Relaxed structures from a DFT study of CH2 adsorbed on Si-terminated ZrSi2(021) (axes c < a < b)

They can include metastable forms and reference structures, such as a clean host or a free molecule. Learned potentials proposed many of the starting structures, and made any amorphous part.

A slab (CH2Si36Zr18), relaxed in rev-vdW-DF2 with the first 30 atoms held:
57
Lattice="9.9472 0 0 -3.7619 9.2084 0 0 0 22.5" pbc="T T F"
Si 2.498 0.55 6
Si 4.559 3.619 6
Si 6.621 6.689 6
Si 7.399 1.712 6.352
Si -0.487 4.781 6.352
Si 1.575 7.851 6.352
Zr 9.669 0.187 7.045
Zr 1.783 3.256 7.045
Zr 3.845 6.326 7.045
Zr 4.782 1.242 7.301
Zr 6.844 4.311 7.301
Zr -1.041 7.381 7.301
Si -0.833 2.787 7.994
Si 1.229 5.856 7.994
Si 3.291 8.926 7.994
Si 2.007 0.879 8.345
Si 4.068 3.949 8.345
Si 6.13 7.018 8.345
Si 5.917 2.707 9.291
Si -1.969 5.777 9.291
Si 0.093 8.846 9.291
Si 8.756 0.8 9.642
Si 0.871 3.869 9.642
Si 2.932 6.939 9.642
Zr 3.141 2.345 10.335
Zr 5.202 5.414 10.335
Zr -2.683 8.484 10.335
Zr 6.14 0.33 10.591
Zr 8.202 3.4 10.591
Zr 0.316 6.469 10.591
Si 0.515 1.891 11.28
Si 2.568 4.947 11.28
Si 4.636 8.022 11.281
Si -2.46 6.107 11.637
Si 5.396 3.049 11.654
Si -0.421 9.2 11.654
Si 7.227 1.823 12.593
Si -0.654 4.894 12.598
Si 1.407 7.968 12.592
Si 2.271 2.929 13.007
Si 4.306 5.995 12.986
Si -3.561 9.094 12.986
Zr 4.566 1.388 13.639
Zr 6.616 4.442 13.609
Zr -1.249 7.543 13.609
Zr -0.387 2.499 13.865
Zr 1.664 5.553 13.865
Zr 3.73 8.63 13.976
Si 1.823 1.008 14.536
Si 3.88 4.071 14.537
Si 6.049 7.072 14.466
Si 7.021 1.988 14.923
Si -0.88 5.046 14.936
Si 1.177 8.097 14.923
C 4.994 7.781 15.779
H 4.414 7.069 16.38
H 5.433 8.588 16.381

A slab (CH2Si36Zr18), relaxed in rev-vdW-DF2 with the first 30 atoms held:
57
Lattice="9.9472 0 0 -3.7619 9.2084 0 0 0 22.5" pbc="T T F"
Si 2.498 0.55 6
Si 4.559 3.619 6
Si 6.621 6.689 6
Si 7.399 1.712 6.352
Si -0.487 4.781 6.352
Si 1.575 7.851 6.352
Zr 9.669 0.187 7.045
Zr 1.783 3.256 7.045
Zr 3.845 6.326 7.045
Zr 4.782 1.242 7.301
Zr 6.844 4.311 7.301
Zr -1.041 7.381 7.301
Si -0.833 2.787 7.994
Si 1.229 5.856 7.994
Si 3.291 8.926 7.994
Si 2.007 0.879 8.345
Si 4.068 3.949 8.345
Si 6.13 7.018 8.345
Si 5.917 2.707 9.291
Si -1.969 5.777 9.291
Si 0.093 8.846 9.291
Si 8.756 0.8 9.642
Si 0.871 3.869 9.642
Si 2.932 6.939 9.642
Zr 3.141 2.345 10.335
Zr 5.202 5.414 10.335
Zr -2.683 8.484 10.335
Zr 6.14 0.33 10.591
Zr 8.202 3.4 10.591
Zr 0.316 6.469 10.591
Si 0.515 1.882 11.286
Si 2.576 4.95 11.286
Si 4.635 8.022 11.278
Si 5.405 3.042 11.652
Si -2.493 6.129 11.674
Si -0.41 9.193 11.652
Si 7.255 1.834 12.603
Si -0.675 4.907 12.61
Si 1.408 7.937 12.603
Si 2.281 2.922 12.953
Si 4.301 6.014 13.012
Si -3.579 9.091 13.012
Zr 4.58 1.378 13.626
Zr 6.581 4.454 13.631
Zr -1.273 7.57 13.632
Zr -0.324 2.558 13.903
Zr 1.631 5.471 13.904
Zr 3.713 8.642 13.891
Si 1.856 0.993 14.483
Si 3.906 4.045 14.483
Si 5.909 7.167 14.537
Si 7.065 2.001 14.939
Si 1.182 8.05 14.94
Si -1.107 5.197 15.03
C 0.36 4.212 15.594
H 0.18 3.278 16.172
H 1.152 4.728 16.18
